Relaxed point defects in CuGaMg2Se4 (I-42m)

Each is one defect in a periodic cell, named by the atoms that it adds and removes. Nearby atoms may have rearranged, and its site needn't be the most stable one. Unless it was free, the lattice is the bulk crystal's, which may come from another functional.

One Se vacancy (Cu6Ga6Mg12Se23, charge +2), relaxed in r2SCAN:
47
Lattice="2.8893 -8.668 -5.7531 2.8893 8.668 -5.7531 8.668 -2.8893 5.7531" pbc="T T T"
Mg 5.713 -2.919 -8.731
Mg 8.972 -0.403 -8.186
Mg 5.414 3.183 -8.217
Se 4.322 -4.326 -7.06
Se 7.074 -1.515 -7.09
Se 4.286 1.322 -7.091
Ga 6.212 -5.358 -6.119
Cu 8.685 -2.877 -5.838
Cu 2.904 -2.802 -5.718
Ga 5.752 -0.018 -5.705
Ga 11.591 0.009 -5.701
Cu 8.68 2.888 -5.705
Ga 5.773 5.794 -5.691
Se 10.111 -1.433 -4.458
Se 7.233 1.402 -4.452
Se 12.906 -4.382 -4.434
Se 4.322 -1.408 -4.353
Se 4.333 4.315 -4.436
Se 7.282 -4.283 -4.342
Mg 8.72 -5.836 -2.878
Mg 11.481 -2.923 -2.919
Mg 8.68 -0.008 -2.888
Mg 2.853 0.059 -2.885
Mg 5.825 2.865 -2.948
Mg 5.745 -2.85 -2.849
Se 10.104 -10.065 -1.357
Se 7.246 -1.452 -1.354
Se 10.123 1.466 -1.392
Se 7.229 4.318 -1.397
Se 7.266 -7.207 -1.295
Se 4.354 -4.297 -1.276
Se 10.093 -4.345 -1.344
Se 1.491 -1.445 -1.339
Se 4.378 1.448 -1.324
Cu 11.174 5.403 -0.4
Cu 11.56 -0.002 -0.064
Ga 8.644 2.852 -0.063
Ga 8.678 -2.884 -0.025
Cu 5.86 -0.014 0.021
Se 10.167 -7.22 1.338
Se 7.25 -4.307 1.312
Se 4.325 -1.403 1.339
Se 10.113 -1.439 1.298
Se 7.266 1.437 1.333
Mg 8.673 -5.733 2.842
Mg 5.813 -2.897 2.841
Mg 8.705 -0.027 2.842

One Se vacancy (Cu6Ga6Mg12Se23, charge -2), loosely relaxed in r2SCAN:
47
Lattice="2.8893 -8.668 -5.7531 2.8893 8.668 -5.7531 8.668 -2.8893 5.7531" pbc="T T T"
Cu 5.945 0.298 -10.876
Mg 5.767 -2.933 -8.532
Se 7.265 -1.322 -7.204
Se 4.345 1.458 -7.106
Se 4.453 -4.443 -6.959
Cu 2.952 -2.938 -5.772
Cu 8.75 -2.73 -5.846
Ga 5.79 -0.001 -5.798
Ga 5.814 -6.002 -5.243
Se 7.235 1.453 -4.451
Se 12.975 -4.407 -4.38
Se 7.423 -4.143 -4.414
Se 4.375 -1.426 -4.402
Se 10.181 -1.365 -4.424
Se 4.338 4.329 -4.41
Mg 5.248 -8.43 -3.489
Mg 2.922 -6.307 -3.384
Mg 8.648 -5.727 -2.883
Mg 5.826 -2.933 -2.889
Mg 11.576 -2.891 -2.881
Mg 8.652 -0.006 -2.895
Mg 5.783 2.868 -2.871
Mg 2.944 0.004 -2.811
Se 4.222 -4.439 -1.556
Se 7.132 -7.287 -1.542
Se 7.27 4.328 -1.366
Se 10.135 -4.331 -1.31
Se 7.244 -1.467 -1.314
Se 10.087 1.449 -1.345
Se 4.374 1.462 -1.333
Se 10.162 -10.111 -1.244
Se 1.413 -1.368 -1.236
Cu 5.767 -5.773 -0.17
Ga 8.635 -8.572 -0.098
Ga 2.887 -2.971 -0.099
Ga 8.686 -2.901 0.019
Cu 5.729 -0.05 0.005
Cu 11.544 -0.021 0.015
Ga 8.629 2.851 0.053
Se 10.116 -7.246 1.334
Se 7.203 -4.332 1.325
Se 4.206 -1.464 1.316
Se 10.101 -1.471 1.389
Se 7.204 1.393 1.397
Mg 8.699 -5.752 2.914
Mg 5.784 -2.805 2.886
Mg 8.721 0.038 2.984

One Se vacancy (Cu6Ga6Mg12Se23, charge +1, atomic moments summing to 0.6 μB), relaxed in r2SCAN:
47
Lattice="2.8893 -8.668 -5.7531 2.8893 8.668 -5.7531 8.668 -2.8893 5.7531" pbc="T T T"
Mg 5.658 -2.984 -8.701
Mg 8.972 -0.394 -8.155
Mg 5.393 3.213 -8.156
Se 7.044 -1.5 -7.108
Se 4.271 1.296 -7.117
Se 4.282 -4.318 -7.023
Ga 6.623 -4.938 -6.492
Cu 8.534 -3.045 -5.869
Cu 2.906 -2.816 -5.712
Ga 5.739 -0.025 -5.701
Ga 11.577 -0.029 -5.672
Cu 8.686 2.887 -5.708
Ga 5.76 5.805 -5.679
Se 12.923 -4.397 -4.454
Se 10.055 -1.5 -4.507
Se 7.222 1.408 -4.461
Se 4.326 4.308 -4.456
Se 4.311 -1.402 -4.34
Se 7.219 -4.34 -4.22
Mg 11.458 -2.953 -2.952
Mg 8.729 -5.82 -2.866
Mg 8.667 -0.038 -2.918
Mg 5.766 2.812 -2.919
Mg 5.761 -2.829 -2.839
Mg 2.895 0.101 -2.846
Se 10.096 -10.063 -1.366
Se 1.491 -1.443 -1.352
Se 10.114 1.445 -1.417
Se 7.247 4.28 -1.418
Se 7.292 -7.214 -1.269
Se 4.358 -4.27 -1.256
Se 10.104 -4.339 -1.315
Se 7.252 -1.433 -1.325
Se 4.39 1.413 -1.291
Cu 11.179 5.414 -0.417
Cu 11.562 -0.015 -0.088
Ga 8.642 2.829 -0.063
Ga 8.691 -2.866 -0.023
Cu 5.85 -0.004 0.035
Se 7.256 -4.302 1.312
Se 10.118 -1.429 1.322
Se 10.154 -7.243 1.359
Se 4.317 -1.399 1.363
Se 7.272 1.436 1.352
Mg 8.671 -5.734 2.841
Mg 5.812 -2.901 2.841
Mg 8.736 0.016 2.884

One Se vacancy (Cu6Ga6Mg12Se23, charge -1, atomic moments summing to 0.5 μB), relaxed in r2SCAN:
47
Lattice="2.8893 -8.668 -5.7531 2.8893 8.668 -5.7531 8.668 -2.8893 5.7531" pbc="T T T"
Cu 5.996 0.28 -10.992
Mg 5.788 -2.937 -8.544
Se 7.251 -1.339 -7.179
Se 4.38 1.467 -7.143
Se 4.401 -4.424 -7.007
Cu 2.924 -2.931 -5.761
Cu 8.68 -2.812 -5.812
Ga 5.784 0.01 -5.787
Cu 2.912 2.871 -5.748
Ga 5.648 -6.001 -5.402
Se 7.282 -4.276 -4.446
Se 13.028 -4.349 -4.353
Se 4.362 -1.426 -4.418
Se 10.134 -1.398 -4.427
Se 7.217 1.457 -4.43
Se 4.358 4.326 -4.398
Mg 5.391 -8.49 -3.351
Mg 2.981 -6.162 -3.305
Mg 8.646 -5.744 -2.898
Mg 5.811 -2.921 -2.898
Mg 11.555 -2.879 -2.866
Mg 8.658 0.015 -2.882
Mg 2.933 0.003 -2.833
Mg 5.775 2.866 -2.833
Se 7.134 -7.29 -1.523
Se 4.235 -4.418 -1.531
Se 10.113 -4.336 -1.328
Se 7.236 -1.46 -1.333
Se 4.317 1.463 -1.295
Se 10.118 1.462 -1.338
Se 7.272 4.329 -1.34
Se 10.188 -10.117 -1.229
Se 1.435 -1.36 -1.225
Ga 8.619 -8.617 -0.083
Cu 5.755 -5.779 -0.142
Ga 2.9 -2.956 -0.065
Ga 8.675 -2.896 0.003
Cu 5.756 -0.019 0.006
Ga 8.694 2.894 0.037
Se 10.097 -7.257 1.324
Se 7.212 -4.338 1.318
Se 4.261 -1.467 1.329
Se 10.111 -1.47 1.36
Se 7.247 1.441 1.366
Mg 8.709 -5.739 2.913
Mg 5.808 -2.838 2.904
Mg 8.704 0.018 2.932

One Se vacancy (Cu6Ga6Mg12Se23, charge -3, atomic moments summing to 0.6 μB), loosely relaxed in r2SCAN:
47
Lattice="2.8893 -8.668 -5.7531 2.8893 8.668 -5.7531 8.668 -2.8893 5.7531" pbc="T T T"
Cu 5.97 0.372 -10.877
Mg 5.834 2.376 -9.061
Mg 5.76 -2.94 -8.519
Se 7.256 -1.328 -7.187
Se 4.318 1.449 -7.066
Se 4.429 -4.45 -6.976
Cu 8.751 -2.723 -5.82
Ga 5.789 -0.005 -5.783
Cu 2.933 -2.962 -5.748
Cu 2.885 2.906 -5.707
Ga 5.817 -6.122 -5.334
Se 7.404 -4.193 -4.467
Se 12.993 -4.376 -4.363
Se 4.369 -1.452 -4.402
Se 10.188 -1.37 -4.4
Se 7.253 1.443 -4.442
Se 4.333 4.361 -4.39
Mg 5.253 -8.358 -3.428
Mg 8.605 -5.75 -2.904
Mg 5.817 -3.009 -2.922
Mg 11.565 -2.896 -2.86
Mg 8.659 -0.015 -2.878
Mg 5.806 2.904 -2.906
Mg 2.923 -0.001 -2.833
Se 7.074 -7.271 -1.555
Se 4.255 -4.551 -1.616
Se 4.453 1.413 -1.427
Se 7.285 4.35 -1.366
Se 10.113 -4.367 -1.32
Se 7.222 -1.501 -1.339
Se 10.092 1.467 -1.34
Se 10.225 -10.148 -1.224
Se 1.335 -1.243 -1.228
Cu 5.77 -5.779 -0.161
Ga 2.907 -2.915 -0.161
Ga 8.657 -8.564 -0.122
Ga 8.67 -2.92 -0.002
Cu 5.731 -0.07 0.031
Ga 8.643 2.878 0.067
Se 7.183 -4.333 1.315
Se 10.117 -7.234 1.394
Se 10.089 -1.475 1.353
Se 4.212 -1.409 1.384
Se 7.209 1.391 1.392
Mg 8.704 -5.702 2.933
Mg 5.802 -2.772 2.891
Mg 8.719 0.016 2.971

One Mg vacancy (Cu6Ga6Mg11Se24, charge -2), loosely relaxed in r2SCAN:
47
Lattice="2.8893 -8.668 -5.7531 2.8893 8.668 -5.7531 8.668 -2.8893 5.7531" pbc="T T T"
Mg 5.792 -2.882 -8.63
Se 4.465 1.502 -7.162
Se 4.352 -4.337 -7.105
Se 7.214 -1.419 -7.099
Ga 5.713 0.035 -5.795
Cu 2.96 2.81 -5.801
Cu 2.967 -8.603 -5.693
Ga 5.722 -5.838 -5.71
Cu 8.663 -2.877 -5.745
Se 7.207 -4.347 -4.423
Se 12.993 -4.322 -4.406
Se 4.347 -1.453 -4.407
Se 10.137 -1.427 -4.414
Se 7.212 1.423 -4.405
Se 4.349 4.355 -4.414
Se 4.268 -7.086 -4.339
Mg 5.701 -8.596 -2.932
Mg 8.655 -5.765 -2.875
Mg 2.889 -0.031 -2.878
Mg 8.663 -0.015 -2.882
Mg 5.773 2.885 -2.895
Mg 5.707 -2.978 -2.836
Mg 11.618 -2.805 -2.82
Se 7.22 -7.223 -1.355
Se 4.207 -4.398 -1.412
Se 7.218 -1.486 -1.351
Se 4.319 1.452 -1.354
Se 7.239 4.321 -1.35
Se 10.096 -10.094 -1.348
Se 10.117 -4.313 -1.35
Se 1.448 -1.456 -1.333
Se 10.11 1.449 -1.343
Ga 2.955 -2.929 -0.059
Ga 8.709 -8.588 0.032
Cu 5.716 -5.71 -0.047
Ga 8.664 -2.906 -0.001
Cu 5.769 -0.012 0.007
Ga 8.693 2.899 -0.001
Cu 11.48 -5.829 0.073
Se 10.103 -1.462 1.336
Se 7.241 1.46 1.34
Se 10.167 -7.345 1.411
Se 7.241 -4.341 1.35
Se 4.302 -1.442 1.36
Mg 8.749 -5.84 2.829
Mg 5.785 -2.871 2.869
Mg 8.675 -0.003 2.89

One Mg vacancy (Cu6Ga6Mg11Se24, charge -1, atomic moments summing to 0.8 μB), relaxed in r2SCAN:
47
Lattice="2.8893 -8.668 -5.7531 2.8893 8.668 -5.7531 8.668 -2.8893 5.7531" pbc="T T T"
Mg 5.799 -2.876 -8.635
Se 4.476 1.506 -7.172
Se 4.354 -4.332 -7.117
Se 7.211 -1.417 -7.09
Ga 5.711 0.036 -5.785
Cu 2.963 2.8 -5.811
Cu 2.971 -8.614 -5.721
Ga 5.725 -5.818 -5.718
Cu 8.658 -2.879 -5.745
Se 4.262 -7.116 -4.369
Se 7.2 -4.343 -4.416
Se 12.997 -4.321 -4.413
Se 4.339 -1.452 -4.408
Se 10.135 -1.432 -4.413
Se 7.204 1.426 -4.398
Se 4.345 4.345 -4.412
Mg 5.704 -8.598 -2.904
Mg 8.662 -5.767 -2.883
Mg 2.894 -0.02 -2.874
Mg 8.661 -0.015 -2.879
Mg 5.767 2.886 -2.88
Mg 5.708 -2.968 -2.831
Mg 11.624 -2.808 -2.819
Se 10.096 -10.095 -1.361
Se 4.205 -4.396 -1.404
Se 7.227 -7.216 -1.347
Se 10.116 -4.31 -1.35
Se 1.462 -1.46 -1.326
Se 7.219 -1.488 -1.347
Se 10.109 1.443 -1.342
Se 4.313 1.454 -1.339
Se 7.236 4.323 -1.346
Ga 8.708 -8.612 0.037
Cu 11.479 -5.826 0.043
Cu 5.713 -5.716 -0.047
Ga 2.955 -2.935 -0.025
Ga 8.665 -2.903 0.007
Cu 5.772 -0.014 -0.002
Ga 8.688 2.9 -0.001
Se 7.238 -4.346 1.348
Se 10.109 -1.465 1.333
Se 7.24 1.46 1.334
Se 10.177 -7.315 1.386
Se 4.302 -1.43 1.362
Mg 8.738 -5.841 2.856
Mg 5.773 -2.875 2.868
Mg 8.677 0.002 2.876

One Ga vacancy (Cu6Ga5Mg12Se24, charge -3), relaxed in r2SCAN:
47
Lattice="2.8893 -8.668 -5.7531 2.8893 8.668 -5.7531 8.668 -2.8893 5.7531" pbc="T T T"
Cu 5.766 -0.005 -11.437
Mg 5.891 -2.85 -8.569
Mg 8.612 -0.099 -8.579
Mg 5.69 2.855 -8.565
Se 4.344 -4.35 -7.107
Se 7.198 -1.416 -7.088
Se 4.372 1.421 -7.088
Cu 8.608 -2.864 -5.862
Cu 2.959 2.853 -5.853
Ga 5.775 -5.788 -5.761
Ga 5.79 5.748 -5.759
Cu 2.909 -2.855 -5.662
Ga 11.5 -0.007 -5.737
Cu 8.649 2.863 -5.618
Se 4.353 -7.197 -4.386
Se 7.203 -4.351 -4.415
Se 12.973 -4.356 -4.36
Se 10.087 -1.457 -4.425
Se 4.345 -1.423 -4.435
Se 7.205 1.413 -4.435
Se 4.353 4.337 -4.417
Mg 5.875 2.832 -2.954
Mg 8.656 -5.766 -2.878
Mg 5.674 -2.839 -2.95
Mg 2.937 -0.098 -2.941
Mg 8.631 0.101 -2.949
Mg 8.653 5.766 -2.887
Mg 11.602 -2.763 -2.821
Se 7.228 -7.232 -1.361
Se 10.105 -4.31 -1.366
Se 7.257 -1.462 -1.39
Se 4.31 1.467 -1.38
Se 10.087 -10.108 -1.338
Se 4.346 -4.331 -1.337
Se 1.443 -1.449 -1.317
Se 10.111 1.463 -1.324
Se 7.238 4.317 -1.332
Cu 5.796 0.004 -0.062
Ga 8.698 -2.856 -0.022
Ga 8.691 2.908 -0.005
Se 10.083 -7.243 1.315
Se 7.278 -4.293 1.344
Se 4.349 -1.443 1.312
Se 10.117 -1.436 1.345
Se 7.235 1.456 1.34
Mg 8.683 -5.791 2.881
Mg 8.676 -0.008 2.881

One Ga vacancy (Cu6Ga5Mg12Se24, charge -2, atomic moments summing to 0.8 μB), relaxed in r2SCAN:
47
Lattice="2.8893 -8.668 -5.7531 2.8893 8.668 -5.7531 8.668 -2.8893 5.7531" pbc="T T T"
Cu 5.775 -0.008 -11.446
Mg 5.859 -2.873 -8.578
Mg 8.628 -0.075 -8.583
Mg 5.76 2.876 -8.575
Se 4.332 -4.352 -7.095
Se 7.226 -1.457 -7.1
Se 4.342 1.47 -7.115
Ga 5.776 -5.793 -5.769
Cu 8.633 -2.876 -5.831
Cu 2.942 2.867 -5.84
Ga 11.516 -0.018 -5.737
Cu 2.891 -2.851 -5.64
Cu 8.637 2.873 -5.613
Se 4.341 -1.419 -4.457
Se 7.187 1.412 -4.464
Se 4.359 -7.206 -4.39
Se 7.201 -4.359 -4.411
Se 12.982 -4.357 -4.368
Se 10.094 -1.456 -4.407
Se 4.358 4.343 -4.418
Mg 5.696 -2.822 -2.959
Mg 8.612 0.1 -2.958
Mg 5.868 2.825 -2.956
Mg 8.649 -5.783 -2.872
Mg 2.94 -0.086 -2.943
Mg 8.656 5.776 -2.889
Mg 11.59 -2.819 -2.822
Se 10.091 -4.323 -1.354
Se 7.253 -1.45 -1.39
Se 4.312 1.467 -1.383
Se 10.091 -10.114 -1.331
Se 7.23 -7.238 -1.338
Se 4.367 -4.304 -1.335
Se 1.452 -1.443 -1.323
Se 10.108 1.458 -1.332
Se 7.236 4.315 -1.337
Cu 5.785 0.002 -0.061
Ga 2.903 -2.902 -0.008
Ga 8.683 -2.853 -0.027
Ga 8.685 2.902 0.01
Se 10.09 -7.254 1.336
Se 7.274 -4.292 1.344
Se 4.344 -1.439 1.318
Se 10.107 -1.438 1.344
Se 7.23 1.452 1.337
Mg 8.69 -5.777 2.881
Mg 8.668 -0.009 2.886

One interstitial Se atom (Cu6Ga6Mg12Se25, charge -2), loosely relaxed in r2SCAN:
49
Lattice="2.8893 -8.668 -5.7531 2.8893 8.668 -5.7531 8.668 -2.8893 5.7531" pbc="T T T"
Mg 5.729 2.779 -8.741
Mg 5.823 -2.932 -8.606
Se 4.346 -4.394 -7.124
Se 7.244 -1.405 -7.095
Se 4.296 1.368 -7.143
Ga 5.592 5.609 -5.897
Ga 5.747 -0.022 -5.76
Ga 5.788 -5.77 -5.723
Cu 8.703 -2.894 -5.748
Cu 8.355 3.116 -5.453
Cu 3.257 8.496 -5.523
Se 10.171 -1.404 -4.476
Se 7.253 -4.351 -4.387
Se 13.131 -4.337 -4.372
Se 4.315 -1.451 -4.408
Se 4.217 4.21 -4.447
Se 4.552 -7.25 -4.275
Se 7.06 1.413 -4.297
Mg 11.511 -2.955 -2.965
Se 8.683 -8.602 -2.889
Mg 5.759 -2.926 -2.854
Mg 2.88 0.045 -2.866
Mg 8.677 -0.022 -2.93
Mg 8.565 -5.988 -2.824
Mg 5.756 2.986 -2.805
Mg 6.063 -8.613 -2.714
Se 1.417 -1.534 -1.483
Se 10.178 1.489 -1.51
Se 7.333 4.495 -1.463
Se 4.214 -4.409 -1.433
Se 10.044 -4.361 -1.395
Se 7.206 -1.427 -1.34
Se 4.347 1.465 -1.291
Se 10.494 -10.36 -1.016
Se 6.937 -6.903 -0.919
Ga 8.717 -8.654 -0.286
Ga 8.865 3.078 -0.193
Cu 11.567 -5.779 -0.063
Cu 11.449 -0.073 -0.084
Ga 8.637 -2.902 -0.037
Cu 5.758 -0.019 0.206
Se 7.504 1.748 1.129
Se 10.141 -7.272 1.231
Se 4.038 -1.688 1.173
Se 10.031 -1.451 1.336
Se 7.15 -4.151 1.399
Mg 8.66 -5.774 2.64
Mg 5.886 -2.532 2.918
Mg 8.465 -0.026 2.889

One interstitial Se atom (Cu6Ga6Mg12Se25, charge -1, atomic moments summing to 0.8 μB), loosely relaxed in r2SCAN:
49
Lattice="2.8893 -8.668 -5.7531 2.8893 8.668 -5.7531 8.668 -2.8893 5.7531" pbc="T T T"
Mg 5.741 2.778 -8.727
Mg 5.821 -2.935 -8.647
Se 4.366 -4.391 -7.13
Se 7.237 -1.434 -7.102
Se 4.303 1.366 -7.149
Ga 5.641 5.605 -5.934
Cu 2.937 -2.895 -5.81
Cu 8.703 -2.917 -5.761
Ga 5.748 -0.034 -5.786
Ga 5.791 -5.775 -5.722
Cu 8.371 3.141 -5.418
Se 10.162 -1.444 -4.464
Se 4.262 4.229 -4.474
Se 13.104 -4.354 -4.414
Se 7.247 -4.349 -4.388
Se 4.326 -1.437 -4.41
Se 4.501 -7.26 -4.323
Se 7.077 1.403 -4.325
Mg 11.528 -2.976 -2.953
Se 8.538 -8.477 -2.854
Mg 5.782 -2.892 -2.87
Mg 2.888 0.049 -2.873
Mg 8.678 -0.03 -2.931
Mg 8.568 -5.899 -2.793
Mg 5.738 2.954 -2.815
Mg 5.956 -8.603 -2.72
Se 4.272 -4.419 -1.454
Se 1.437 -1.556 -1.507
Se 10.183 1.463 -1.51
Se 7.314 4.459 -1.47
Se 10.062 -4.348 -1.356
Se 7.21 -1.411 -1.323
Se 4.351 1.449 -1.276
Se 10.436 -10.35 -1.097
Se 6.964 -6.944 -0.855
Ga 8.741 -8.71 -0.168
Ga 8.853 3.037 -0.224
Cu 11.477 -0.074 -0.072
Ga 8.659 -2.868 -0.024
Cu 0.324 -0.181 0.136
Cu 5.802 0.008 0.335
Se 10.164 -7.277 1.239
Se 4.049 -1.659 1.164
Se 7.485 1.732 1.16
Se 7.168 -4.143 1.399
Se 10.041 -1.424 1.353
Mg 8.657 -5.794 2.639
Mg 5.811 -2.538 2.895
Mg 8.479 0.01 2.898

One interstitial Mg atom (Cu6Ga6Mg13Se24, charge +2), loosely relaxed in r2SCAN:
49
Lattice="2.8893 -8.668 -5.7531 2.8893 8.668 -5.7531 8.668 -2.8893 5.7531" pbc="T T T"
Mg 5.801 -2.882 -8.628
Mg 8.667 -0.026 -8.643
Mg 5.797 2.871 -8.624
Se 7.185 -1.405 -7.095
Se 4.301 1.466 -7.105
Se 4.429 -4.314 -7.029
Cu 8.629 -2.855 -5.774
Ga 5.735 0.023 -5.793
Ga 11.562 -0.019 -5.76
Cu 8.652 2.862 -5.795
Cu 2.921 -8.649 -5.73
Ga 5.823 -5.792 -5.705
Cu 2.915 -2.929 -5.703
Se 10.144 -1.479 -4.454
Se 7.144 1.484 -4.471
Se 4.369 -7.214 -4.408
Se 7.259 -4.336 -4.402
Se 13.026 -4.295 -4.391
Se 4.314 -1.392 -4.421
Se 4.325 4.361 -4.434
Mg 8.645 0.009 -3.141
Mg 5.701 -2.932 -2.984
Mg 11.552 -2.872 -2.869
Mg 5.747 2.91 -2.901
Mg 8.587 -5.765 -2.796
Mg 2.968 -0.032 -2.766
Se 4.336 -4.313 -1.359
Se 7.291 -1.519 -1.403
Se 10.033 1.517 -1.41
Se 7.185 4.383 -1.38
Se 10.081 -10.155 -1.318
Se 7.221 -7.279 -1.334
Se 10.158 -4.392 -1.345
Se 1.442 -1.457 -1.335
Se 4.376 1.473 -1.313
Ga 8.679 -3.102 0
Ga 2.894 -2.901 -0.023
Cu 5.792 -0.003 0.023
Mg 8.67 -0.003 -0.003
Cu 11.546 0.015 0.005
Ga 8.66 3.118 -0.012
Se 10.123 -7.28 1.327
Se 7.199 -4.396 1.343
Se 4.329 -1.46 1.312
Se 10.062 -1.501 1.402
Se 7.294 1.507 1.4
Mg 8.769 -5.766 2.806
Mg 5.775 -2.873 2.84
Mg 8.692 0.014 3.138

One interstitial Mg atom (Cu6Ga6Mg13Se24, charge +1, atomic moments summing to 0.7 μB), loosely relaxed in r2SCAN:
49
Lattice="2.8893 -8.668 -5.7531 2.8893 8.668 -5.7531 8.668 -2.8893 5.7531" pbc="T T T"
Mg 5.784 -2.87 -8.637
Mg 8.667 -0.044 -8.641
Mg 5.789 2.852 -8.607
Se 7.169 -1.401 -7.09
Se 4.259 1.449 -7.126
Se 4.444 -4.257 -6.968
Cu 8.622 -2.849 -5.759
Ga 5.684 0.016 -5.793
Ga 11.556 -0.033 -5.754
Cu 2.926 -8.638 -5.746
Ga 5.822 -5.77 -5.694
Cu 2.868 -2.943 -5.672
Cu 2.922 2.934 -5.709
Se 7.091 1.54 -4.547
Se 4.372 -7.215 -4.399
Se 7.271 -4.345 -4.378
Se 13.018 -4.301 -4.425
Se 10.112 -1.452 -4.431
Se 4.259 -1.388 -4.433
Se 4.367 4.416 -4.429
Mg 8.571 0.085 -3.18
Mg 5.691 -2.907 -3.017
Mg 8.626 -5.842 -2.851
Mg 11.509 -2.921 -2.883
Mg 5.746 2.927 -2.893
Mg 2.996 -0.004 -2.731
Se 7.09 -1.309 -1.605
Se 10.182 -4.5 -1.405
Se 4.338 -4.299 -1.385
Se 10.014 1.446 -1.38
Se 7.195 4.377 -1.354
Se 10.092 -10.132 -1.333
Se 7.226 -7.294 -1.346
Se 1.457 -1.458 -1.335
Se 4.383 1.516 -1.275
Cu 5.776 -5.795 -0.076
Ga 8.689 -3.099 -0.03
Ga 2.936 -2.869 -0.024
Mg 8.687 -0.264 -0.009
Cu 5.795 0.019 0
Ga 8.662 3.041 -0.017
Se 4.371 -1.452 1.329
Se 10.105 -7.301 1.355
Se 7.187 -4.476 1.378
Se 7.348 1.432 1.372
Se 10.259 -1.313 1.601
Mg 5.811 -2.918 2.841
Mg 8.74 -5.804 2.857
Mg 8.76 0.055 3.17

One interstitial Ga atom (Cu6Ga7Mg12Se24, charge +3), relaxed in r2SCAN:
49
Lattice="2.8893 -8.668 -5.7531 2.8893 8.668 -5.7531 8.668 -2.8893 5.7531" pbc="T T T"
Mg 5.782 -2.872 -8.658
Mg 8.388 -0.023 -8.709
Se 7.183 -1.455 -7.078
Se 4.364 1.475 -7.094
Se 4.411 -4.282 -7.049
Ga 5.643 5.607 -5.938
Ga 5.838 -5.745 -5.767
Ga 5.762 0.01 -5.777
Cu 8.632 -2.876 -5.733
Cu 2.934 -2.846 -5.736
Cu 2.918 2.867 -5.703
Ga 11.509 -0.016 -5.615
Cu 8.406 3.122 -5.559
Cu 3.137 8.391 -5.569
Se 4.279 -7.157 -4.526
Se 7.2 -4.298 -4.393
Se 12.969 -4.305 -4.425
Se 10.073 -1.457 -4.399
Se 4.365 -1.403 -4.413
Se 7.247 1.405 -4.44
Se 4.359 4.322 -4.396
Ga 8.638 -8.681 -3.078
Mg 8.575 5.511 -2.965
Mg 2.847 -5.786 -2.931
Mg 8.729 -5.528 -2.855
Mg 5.812 -2.792 -2.876
Mg 2.962 0.013 -2.863
Mg 5.784 2.802 -2.89
Mg 11.537 2.828 -2.933
Mg 11.571 -2.83 -2.847
Mg 8.645 -0.002 -2.838
Se 9.949 -10.038 -1.534
Se 7.302 -7.334 -1.544
Se 4.326 -4.314 -1.447
Se 1.461 -1.5 -1.434
Se 10.163 -4.244 -1.282
Se 4.374 1.421 -1.259
Se 10.142 1.419 -1.331
Se 7.157 4.279 -1.306
Se 7.209 -1.394 -1.242
Ga 8.789 2.976 -0.152
Ga 8.699 -2.829 0.01
Cu 5.792 0.019 0.223
Se 10.111 -7.22 1.263
Se 7.275 -4.37 1.265
Se 4.216 -1.533 1.377
Se 10.151 -1.46 1.373
Se 7.33 1.538 1.466
Mg 8.896 0.032 2.927

One interstitial Ga atom (Cu6Ga7Mg12Se24, charge +1), loosely relaxed in r2SCAN:
49
Lattice="2.8893 -8.668 -5.7531 2.8893 8.668 -5.7531 8.668 -2.8893 5.7531" pbc="T T T"
Mg 5.791 -2.82 -8.503
Se 4.433 1.36 -7.166
Se 7.262 -1.412 -7.05
Se 4.322 -4.34 -6.99
Cu 3.044 2.747 -5.868
Cu 8.665 2.879 -5.758
Cu 2.911 -8.646 -5.731
Ga 5.783 -5.779 -5.711
Cu 2.879 -2.878 -5.676
Cu 8.663 -2.885 -5.693
Ga 5.814 -0.01 -5.717
Ga 11.535 -0.007 -5.731
Se 4.36 -7.225 -4.4
Se 7.211 -4.336 -4.393
Se 12.996 -4.301 -4.431
Se 4.345 -1.406 -4.399
Se 10.12 -1.438 -4.384
Se 7.218 1.453 -4.401
Se 4.41 4.373 -4.426
Mg 5.796 -8.66 -2.871
Mg 2.922 -5.759 -2.903
Mg 8.64 -5.766 -2.856
Mg 5.77 -2.879 -2.888
Mg 11.53 -2.906 -2.872
Mg 2.896 0.006 -2.86
Mg 8.635 -0.029 -2.889
Mg 5.769 2.861 -2.866
Se 10.071 1.507 -1.401
Se 7.168 4.398 -1.387
Se 10.058 -10.138 -1.309
Se 7.239 -7.24 -1.328
Se 4.338 -4.321 -1.348
Se 10.11 -4.349 -1.335
Se 7.217 -1.456 -1.344
Se 1.451 -1.439 -1.344
Se 4.299 1.477 -1.344
Ga 8.625 -2.94 -0.058
Ga 2.933 -2.848 -0.053
Cu 5.755 0.008 -0.029
Ga 8.548 3.013 -0.032
Se 10.091 -7.246 1.349
Se 7.217 -4.333 1.327
Se 10.059 -1.516 1.323
Se 4.321 -1.431 1.325
Ga 10.299 1.257 1.289
Se 7.161 1.484 1.308
Mg 8.705 -5.739 2.838
Mg 5.771 -2.872 2.83
Mg 8.566 0 2.977
